Relaxed surfaces of Mo2SnF8 (P-1)

Miller indices refer to the conventional cell with roughly a = 5.7 Å, b = 5.2 Å, c = 12.9 Å, alpha = 88.8°, beta = 101.5°, gamma = 90.2°. A slab's termination, or an adsorbate's site, needn't be the most stable one. Unless it was free, the lattice is the bulk crystal's, which may come from another functional.

A (-111) slab (48 F, 12 Mo and 6 Sn atoms), relaxed in r2SCAN with the first 26 atoms held:
66
Lattice="7.6334 0 0 2.3229 12.7247 0 0 0 25.9126" pbc="T T F"
F 8.483 10.605 10.926
F 3.737 11.607 11.001
F 2.707 1.701 11.101
F 5.594 2.702 11.175
F 1.804 6.618 11.886
Sn 7.673 5.201 12.245
F 3.296 9.014 12.326
F 5.966 10.295 12.298
F 5.182 0.063 12.467
F 7.809 1.403 12.468
F 1.666 3.886 12.636
Mo 4.051 10.817 12.866
Mo 7.879 10.815 12.876
Mo 2.077 1.91 13.037
Mo 5.905 1.908 13.047
F 8.29 8.839 13.276
F 2.147 11.322 13.444
F 4.774 12.662 13.446
F 3.99 2.43 13.614
F 6.66 3.711 13.587
Sn 2.283 7.524 13.668
F 8.152 6.106 14.026
F 4.362 10.023 14.737
F 7.249 11.024 14.812
F 6.22 1.118 14.912
F 1.473 2.119 14.986
F 2.314 3.392 7.461
F 5.951 7.57 7.523
F 6.279 0.554 7.804
Sn 4.128 5.451 8.181
F 7.426 10.104 8.26
F 5.63 3.946 8.429
F 1.719 0.63 8.641
F 2.593 11.023 8.591
F 4.213 1.759 8.799
Mo 2.369 2.522 9.209
Mo 4.494 11.456 9.179
Mo 8.346 11.666 9.161
Mo 6.145 2.109 9.26
Sn 6.585 8.102 9.318
F 4.92 9.482 9.454
F 8.011 2.909 9.655
F 5.052 6.478 9.749
F 6.38 12.011 9.728
F 3.166 4.349 9.758
F 6.881 0.466 10.231
F 3.076 12.258 15.682
F 3.576 0.714 16.185
F 4.904 6.247 16.163
F 6.79 8.376 16.155
F 1.946 9.815 16.257
F 5.036 3.243 16.459
Sn 3.371 4.623 16.595
Mo 5.462 1.269 16.734
Mo 7.587 10.203 16.704
Mo 3.811 10.616 16.653
Mo 1.61 1.059 16.751
F 5.744 10.965 17.113
F 7.364 1.702 17.321
F 8.238 12.095 17.271
F 4.326 8.779 17.483
F 2.531 2.621 17.653
Sn 5.829 7.274 17.732
F 3.677 12.171 18.109
F 4.006 5.155 18.389
F 7.642 9.333 18.451

A (11-2) slab (64 F, 16 Mo and 8 Sn atoms), relaxed in r2SCAN with the first 42 atoms held:
88
Lattice="7.7345 0 0 -1.4673 13.9231 0 0 0 29.2381" pbc="T T F"
F -0.106 2.025 11.636
F 6.769 6.119 11.598
F 4.736 0.919 12.078
F 4.629 7.88 12.133
Mo 0.972 5.86 12.223
Mo 4.83 5.865 12.234
F 5.066 3.819 12.382
Sn 6.255 9.409 12.391
F 4.674 10.72 12.438
F 2.47 2.542 12.93
F 2.897 5.615 12.871
F 0.301 4.338 13.419
F -0.774 11.36 13.363
Sn 5.379 12.671 13.41
Mo 0.537 2.292 13.567
Mo 4.396 2.297 13.578
F 0.739 0.276 13.667
F 0.631 7.238 13.723
F 6.332 2.037 14.202
F 5.473 6.132 14.165
F 5.799 9.002 14.429
F 3.735 0.785 14.809
F 3.202 7.75 15.036
F 4.061 3.656 15.073
F 1.169 2.55 15.515
F 1.061 9.511 15.571
Mo 1.263 7.496 15.671
Mo 5.139 7.491 15.661
F 1.499 5.45 15.819
Sn 2.688 11.04 15.828
F 1.106 12.351 15.876
F -0.67 7.246 16.308
F 6.637 4.173 16.368
Sn 3.279 0.379 16.847
F 3.394 12.991 16.8
F 4.468 5.969 16.856
Mo 0.828 3.928 17.015
Mo 4.705 3.923 17.004
F 4.906 1.908 17.105
F 4.799 8.869 17.161
F 2.765 3.669 17.64
F 1.906 7.763 17.602
F 5.396 4.68 7.447
F 4.013 1.992 8.191
F 2.467 4.426 8.317
F 1.736 10.627 8.56
F 0.202 6.175 8.759
F 0.892 2.169 8.91
Mo 0.511 4.184 8.906
Sn 1.432 8.025 8.896
Mo 4.415 3.946 8.955
F -0.307 13.032 9.023
F 6.159 0.935 9.542
F 6.384 3.734 9.611
F -0.158 8.972 9.591
F 2.703 13.035 9.65
Mo 4.183 1.135 10.075
Sn 1.067 11.699 10.096
Mo 0.351 0.644 10.179
F 4.384 5.609 10.215
F 3.472 2.99 10.541
F 1.213 4.45 10.736
F 2.296 0.66 10.815
F 1.643 7.319 10.941
F 5.942 13.053 11.392
F 2.125 10.658 17.846
F 0.157 2.469 18.297
F -0.496 9.128 18.423
F 0.587 5.338 18.503
F 6.063 6.797 18.697
F 5.151 4.179 19.023
Mo 1.449 9.143 19.059
Sn -0.734 12.012 19.142
Mo 5.351 8.652 19.163
F 1.958 0.816 19.647
F 3.151 6.054 19.627
F 5.365 10.676 19.588
F 3.376 8.853 19.696
F 0.64 10.679 20.215
Sn 0.368 1.763 20.342
Mo 1.289 5.604 20.332
Mo 5.119 5.842 20.283
F 0.908 7.618 20.328
F 1.598 3.612 20.479
F 6.331 13.084 20.678
F 7.067 5.362 20.921
F 5.521 7.796 21.047
F 4.138 5.108 21.792

A (110) slab (48 F, 12 Mo and 6 Sn atoms), relaxed in r2SCAN with the first 22 atoms held:
66
Lattice="7.7345 0 0 -2.0673 12.685 0 0 0 25.3202" pbc="T T F"
F 0.706 1.287 11.063
F 5.806 8.828 11.244
F 3.598 2.455 11.291
Sn 1.488 5.002 11.348
F -0.197 11.132 11.853
F -0.094 6.078 12.098
F 2.399 12.502 12.084
Mo 1.728 10.575 12.264
Mo 5.605 10.576 12.252
F 1.068 8.637 12.479
F 3.665 10.018 12.648
F 6.169 2.175 12.672
F 1.032 3.556 12.841
Mo 0.372 1.618 13.057
Mo 4.23 1.617 13.068
F 2.194 6.115 13.222
F 5.368 12.376 13.237
F 2.297 1.061 13.468
Sn 0.612 7.191 13.972
F -1.499 9.738 14.029
F 4.029 3.365 14.076
F 1.394 10.906 14.257
F 0.908 10.719 6.628
F 4.318 2.46 7.323
Sn 5.376 4.806 7.312
F 7.008 3.347 7.821
F 3.881 6.449 7.944
F 3.372 11.454 7.91
F 0.128 0.35 8.319
Mo 1.393 11.127 8.407
Mo 5.268 11.072 8.548
F 4.843 9.079 8.566
F 6.279 6.28 8.768
F 1.945 2.747 8.918
F -0.525 10.649 8.95
F 4.591 4.185 9.211
Mo -0.003 2.204 9.333
Mo 3.921 2.244 9.252
F 3.368 0.22 9.359
F 5.814 1.623 9.719
Sn 4.666 7.208 9.757
F 2.072 10.411 10.227
F -0.181 3.878 10.441
F 4.938 11.434 10.459
F 4.896 0.759 14.861
F 2.281 8.315 14.88
F 0.027 1.782 15.093
Sn 5.169 4.985 15.563
F 4.02 10.57 15.601
Mo 2.103 9.989 15.987
F -1.268 11.973 15.961
F 5.244 8.008 16.109
Mo 5.913 9.949 16.068
F 2.625 1.544 16.371
F 0.155 9.446 16.403
F 3.556 5.913 16.552
Mo 4.567 1.121 16.772
F 4.992 3.114 16.755
Mo 0.707 1.066 16.913
F 1.972 11.843 17.001
F 6.462 0.739 17.41
F 5.953 5.744 17.376
F 2.827 8.846 17.5
Sn 4.458 7.387 18.008
F 5.516 9.733 17.997
F 1.192 1.474 18.692

A (010) slab (32 F, 8 Mo and 4 Sn atoms), relaxed in r2SCAN:
44
Lattice="5.643 0 0 3.0103 12.5798 0 0 0 24.4308" pbc="T T F"
F 7.733 10.065 6.692
F 2.873 2.673 7.536
F 7.092 12.577 7.699
F 5.349 3.688 8.227
Sn 1.7 4.94 8.21
Mo 4.499 1.904 8.333
Mo 7.053 10.623 8.352
F 6.993 8.671 9.001
F 0.617 1.179 9.185
F 3.057 6.263 9.418
F 5.318 11.035 9.427
F 6.195 6.08 9.569
F 3.47 1.264 9.932
F 1.97 3.717 9.948
F 7.959 11.156 10.103
F 3.769 8.757 10.42
Sn 1.895 7.448 10.648
Mo 1.688 1.862 10.789
Mo 4.105 10.647 11.035
F 1.419 0.02 11.643
F 5.596 2.436 11.712
F 5.818 10.107 12.026
F 2.766 2.548 12.405
F 2.989 10.219 12.719
F 4.155 0.056 12.788
Mo 4.48 2.009 13.396
Mo 6.896 10.793 13.641
Sn 6.689 5.208 13.782
F 4.815 3.899 14.011
F 0.626 1.5 14.327
F 6.614 8.938 14.482
F 5.114 11.391 14.499
F 2.389 6.576 14.862
F 3.266 1.621 15.004
F 5.527 6.393 15.013
F 7.968 11.477 15.245
F 1.591 3.985 15.429
Mo 1.531 2.032 16.079
Mo 4.085 10.751 16.098
Sn 6.884 7.716 16.221
F 3.236 8.968 16.204
F 1.493 0.078 16.732
F 5.711 9.983 16.895
F 0.852 2.591 17.739

A (-111) slab (48 F, 12 Mo and 6 Sn atoms), relaxed in r2SCAN:
66
Lattice="7.6334 0 0 2.3229 12.7247 0 0 0 26.2618" pbc="T T F"
F 2.983 1.815 7.609
F 9.037 10.788 7.58
Sn 8.083 5.274 8.127
F 2.211 6.587 8.251
F 6.067 10.412 8.654
F 7.878 1.503 8.771
F 3.503 8.902 8.899
F 5.323 0.106 8.996
F 1.801 3.956 9.046
F 6.507 3.865 9.196
Mo 8.043 10.826 9.242
Mo 4.165 10.753 9.326
Mo 2.192 1.947 9.363
Mo 5.997 1.961 9.427
F 8.384 8.811 9.543
F 4.782 12.656 9.717
F 4.103 2.46 10.033
F 8.051 6.16 9.976
F 2.297 11.221 10.007
Sn 2.258 7.491 10.121
F 6.281 1.142 11.234
F 4.489 10.062 11.17
F 7.216 10.937 11.187
F 1.43 2.105 11.333
F 5.355 6.03 12.093
Sn 3.568 4.629 12.369
F 1.866 9.705 12.508
F 3.683 0.835 12.595
F 6.822 8.386 12.557
F 3.396 12.2 12.684
F 5.194 3.298 12.766
Mo 3.767 10.239 13.095
Mo 7.567 10.211 13.057
Mo 1.781 1.348 13.205
Mo 5.581 1.32 13.167
F 4.154 8.261 13.496
F 8.276 12.084 13.577
F 2.527 3.173 13.704
F 5.666 10.724 13.666
F 7.482 1.854 13.754
Sn 5.78 6.93 13.893
F 3.994 5.53 14.168
F 7.918 9.454 14.929
F 3.068 10.418 15.028
F 2.132 0.623 15.075
F 4.859 1.497 15.091
Sn 7.091 4.069 16.14
F 5.245 9.1 16.229
F 7.052 0.338 16.255
F 1.298 5.4 16.286
F 6.889 11.628 16.545
F 0.965 2.748 16.719
Mo 3.351 9.598 16.835
Mo 5.184 0.806 16.936
Mo 7.157 9.613 16.899
Mo 1.305 0.733 17.02
F 2.841 7.695 17.066
F 7.547 7.604 17.215
F 4.025 11.453 17.266
F 5.845 2.657 17.363
F 9.103 10.057 17.491
F 3.281 1.148 17.608
F 7.137 4.972 18.01
Sn 1.265 6.286 18.135
F 0.311 0.772 18.682
F 6.366 9.744 18.653

A (10-1) slab (32 F, 8 Mo and 4 Sn atoms), relaxed in r2SCAN:
44
Lattice="5.2156 0 0 -0.1428 12.9342 0 0 0 25.0634" pbc="T T F"
F 4.915 10.702 6.86
F 2.301 1.784 7.798
F 4.492 8.188 8.207
Mo 3.796 10.095 8.265
F 2.993 12.001 8.326
F 0.249 5.536 8.504
Mo 3.856 0.961 8.613
F 4.717 2.815 8.751
F 2.101 9.327 9.257
F 0.326 0.053 9.479
Sn 3.987 6.476 9.587
Sn 1.086 3.814 9.765
F 4.538 10.134 10.142
F 3.009 0.923 10.414
F 0.308 7.451 10.696
F 4.793 4.759 10.822
Mo 1.043 9.344 11.002
Mo 1.247 0.26 11.296
F 0.613 2.18 11.255
F 1.761 11.242 11.264
F 2.684 8.52 11.928
F 4.649 12.529 12.263
F 0.057 9.397 12.801
F 2.166 0.472 13.135
F 4.236 6.812 13.808
Mo 3.603 8.732 13.768
F 2.946 10.684 13.799
Mo 3.664 12.582 14.061
F 0.056 4.232 14.241
F 4.542 1.541 14.367
F 1.84 8.069 14.649
F 0.168 11.792 14.921
Sn 3.763 5.177 15.299
Sn 0.863 2.515 15.477
F 4.523 8.939 15.584
F 2.605 12.599 15.806
F 0.132 6.177 16.312
Mo 0.993 8.03 16.451
F 4.6 3.456 16.559
F 1.714 9.925 16.738
Mo 0.91 11.831 16.799
F 0.357 0.804 16.856
F 2.548 7.207 17.265
F 5.007 11.224 18.203

A (01-1) slab (48 F, 12 Mo and 6 Sn atoms), relaxed in r2SCAN with the first 24 atoms held:
66
Lattice="5.643 0 0 2.9414 13.6877 0 0 0 28.2716" pbc="T T F"
F 3.626 12.53 11.397
F 4.752 7.327 12.083
F 5.792 9.987 12.108
Mo 4.379 5.336 12.168
F 4.052 3.3 12.271
Sn 7.469 11.536 12.303
F 2.785 0.658 12.427
F 5.582 1.023 13.026
F 1.697 7.787 13.08
F 6.108 5.167 13.262
Mo 3.845 1.868 13.721
F 3.268 5.528 13.88
F 2.1 2.699 14.392
Mo 1.522 6.359 14.551
F 4.903 3.059 15.009
F 3.671 0.439 15.192
F 5.429 7.203 15.245
F 2.583 7.569 15.845
F 1.315 4.927 16.001
Sn 6.483 10.377 15.969
Mo 0.988 2.89 16.104
F 0.616 0.899 16.189
F 8.16 11.927 16.164
F 4.683 9.384 16.875
Sn 7.782 11.136 6.94
F 5.168 4.952 7.037
F 6.09 12.342 7.47
F 4.006 1.568 7.679
Mo 4.313 3.585 8.004
F 2.567 4.743 8.084
F 2.883 12.668 8.209
F 7.355 9.974 8.444
F 6.186 2.88 8.562
Mo 6.833 13.593 8.965
F 2.097 0.618 9.611
F 3.315 3.013 9.696
Mo 1.605 4.099 9.843
F 4.902 1.006 10.348
F 5.483 5.096 10.381
F 6.693 12.124 10.385
F 2.654 5.417 11.028
Sn 6.593 8.356 11.137
Mo 1.035 0.829 11.347
F 1.146 2.914 11.422
F 2.601 9.863 11.411
F 4.222 5.313 16.85
Mo 4.333 7.397 16.925
F 5.708 12.051 16.86
Sn 7.359 13.558 17.135
F 2.713 2.809 17.243
F 5.527 3.13 17.891
F 6.108 7.221 17.923
F 7.259 9.79 17.887
Mo 3.762 4.127 18.429
F 2.052 5.214 18.575
F 3.27 7.608 18.661
Mo 7.119 8.321 19.306
F 4.825 5.346 19.709
F 6.597 11.94 19.828
F 5.426 9.246 20.063
F 2.801 3.484 20.187
Mo 1.054 4.641 20.268
F 7.004 6.658 20.593
F 2.219 9.572 20.802
F 5.842 3.274 21.235
Sn 6.17 10.778 21.331

A (111) slab (48 F, 12 Mo and 6 Sn atoms), relaxed in r2SCAN with the first 24 atoms held:
66
Lattice="7.7345 0 0 1.4999 13.7065 0 0 0 26.2737" pbc="T T F"
F 5.206 11.381 10.782
F 1.594 8.228 11.936
F 8.202 10.857 11.917
F 4.273 2.669 12.023
F 3.429 5.349 12
F 6.937 13.428 12.001
Mo 5.004 12.784 12.232
Mo 8.863 12.779 12.242
F 3.065 12.138 12.459
F 0.299 0.975 12.6
F 7.166 3.73 12.564
Sn 7.746 9.056 12.954
Sn 5.055 6.162 13.32
F 3.268 0.537 13.674
F 5.636 11.489 13.71
F 2.002 3.08 13.815
Mo 3.939 2.439 14.031
Mo 7.797 2.434 14.042
F 5.865 1.79 14.273
F 3.473 6.99 14.337
F 1.639 9.869 14.273
F 8.528 12.549 14.25
F 4.599 4.361 14.357
F 7.596 3.837 15.492
F 0.097 0.035 7.314
F 4.494 12.451 8.357
F 7.187 3.048 8.497
F 6.668 10.531 8.453
F 5.365 0.276 8.672
Mo 3.413 0.697 8.835
Mo 7.319 0.947 8.923
F 1.554 1.451 8.881
Sn 4.794 10.424 8.935
F 3.885 2.642 8.988
F 2.692 5.399 9.405
Sn 1.065 7.47 9.942
F 9.154 13.009 10.192
F 5.444 4.518 10.282
Mo 7.311 3.697 10.49
Mo 3.481 3.974 10.542
F 6.483 1.863 10.629
F 7.92 5.711 10.631
F 2.943 0.374 10.74
F 1.555 3.263 10.843
F 7.096 8.353 10.82
F 3.512 11.956 15.431
F 0.624 1.138 15.533
F 5.706 6.865 15.453
F 4.882 9.507 15.643
F 6.318 13.355 15.645
Mo 1.586 11.244 15.732
Mo 5.49 11.521 15.784
F 7.358 10.7 15.992
F 3.647 2.209 16.082
Sn 4.002 7.749 16.332
F 2.376 9.82 16.869
Sn 8.008 4.794 17.339
F 8.916 12.576 17.286
F 2.013 0.06 17.393
Mo 3.983 0.565 17.35
Mo 0.154 0.814 17.439
F 5.936 1.235 17.601
F 6.133 4.688 17.82
F 5.615 12.17 17.777
F 0.574 2.767 17.916
F 3.471 1.476 18.96

A (21-1) slab (80 F, 20 Mo and 10 Sn atoms), relaxed in r2SCAN with the first 38 atoms held:
110
Lattice="11.925 0 0 5.8943 12.5811 0 0 0 26.4947" pbc="T T F"
Mo 5.28 10.714 11.212
F 12.396 3.829 11.306
F 7.261 11.217 11.375
Mo 11.622 1.941 11.573
F 13.482 6.425 11.669
Sn 11.79 7.59 11.714
F 12.594 11.311 11.701
F 10.85 0.058 11.803
F 3.811 0.042 12.225
F 7.961 1.37 12.327
Sn 8.765 5.091 12.314
F 7.073 6.256 12.359
Mo 8.933 10.739 12.454
F 1.369 1.464 12.652
F 8.159 8.851 12.722
Mo 3.349 1.966 12.816
F 5.336 2.472 12.983
F 13.048 8.887 13.049
F 5.282 10.153 13.198
F 10.678 2.578 13.296
F 2.912 3.843 13.446
F 10.624 10.259 13.511
Mo 12.61 10.764 13.679
F 7.801 3.879 13.773
F 14.591 11.267 13.842
Mo 7.027 1.991 14.041
F 8.887 6.474 14.136
Sn 7.195 7.64 14.181
F 7.999 11.361 14.168
F 6.255 0.107 14.27
F 11.141 0.092 14.692
F 3.366 1.419 14.794
Sn 4.17 5.14 14.781
F 14.403 6.306 14.826
Mo 16.263 10.789 14.921
F 8.699 1.513 15.12
F 15.489 8.901 15.189
Mo 10.68 2.016 15.283
F 11.151 1.932 6.531
F 8.843 10.584 6.669
Sn 6.506 4.073 7.249
F 5.211 6.053 7.192
F 5.259 1.806 7.321
F 6.953 12.524 7.397
Mo 12.445 1.897 7.889
F 6.665 8.595 8.015
Mo 7.176 10.59 7.989
F 2.501 2.411 8.113
F 7.774 2.761 8.482
F 12.039 3.78 8.537
F 9.538 8.704 8.527
F 14.451 10.128 8.493
F 7.212 5.586 8.695
Mo 9.221 10.54 8.66
F 5.073 3.826 8.888
F 9.478 12.534 8.922
Mo 4.289 1.931 9.022
Sn 5.619 6.942 9.026
F 11.874 11.081 9.009
F 5.579 11.025 9.19
F 8.288 0.032 9.685
Sn 13.362 5.042 9.845
F 0.711 1.356 9.871
F 11.692 6.243 9.89
Mo 13.473 10.726 9.943
F 5.927 1.447 10.155
Mo 7.895 1.974 10.342
F 12.774 8.841 10.28
F 9.918 2.4 10.512
F 9.718 10.301 10.609
F 3.328 2.425 10.828
F 5.806 8.872 10.782
F 15.129 10.381 11.047
F 7.45 3.802 11.085
F 12.756 2.349 15.448
F 8.51 8.929 15.409
F 10.154 3.858 15.713
F 12.632 10.305 15.666
F 6.242 2.429 15.886
F 6.042 10.331 15.982
F 3.186 3.89 16.215
Mo 8.065 10.757 16.153
F 10.033 11.283 16.34
Mo 2.487 2.005 16.552
F 4.268 6.487 16.605
Sn 14.523 7.689 16.649
F 15.249 11.374 16.623
F 1.778 0.117 16.81
F 10.381 1.705 17.304
F 4.086 1.65 17.486
Sn 10.341 5.788 17.469
Mo 11.671 10.799 17.472
F 6.482 0.196 17.573
F 10.887 8.905 17.607
Mo 6.739 2.19 17.835
F 8.748 7.144 17.799
F 1.509 2.602 18.002
F 6.422 4.026 17.968
F 15.846 8.95 17.958
F 8.186 9.969 18.013
F 13.459 10.32 18.382
Mo 8.784 2.14 18.505
F 9.295 4.135 18.48
Mo 15.439 10.833 18.605
F 9.007 0.206 19.097
Sn 9.454 8.657 19.246
F 10.701 10.925 19.173
F 10.749 6.677 19.302
F 7.117 2.147 19.826
F 16.734 10.798 19.964
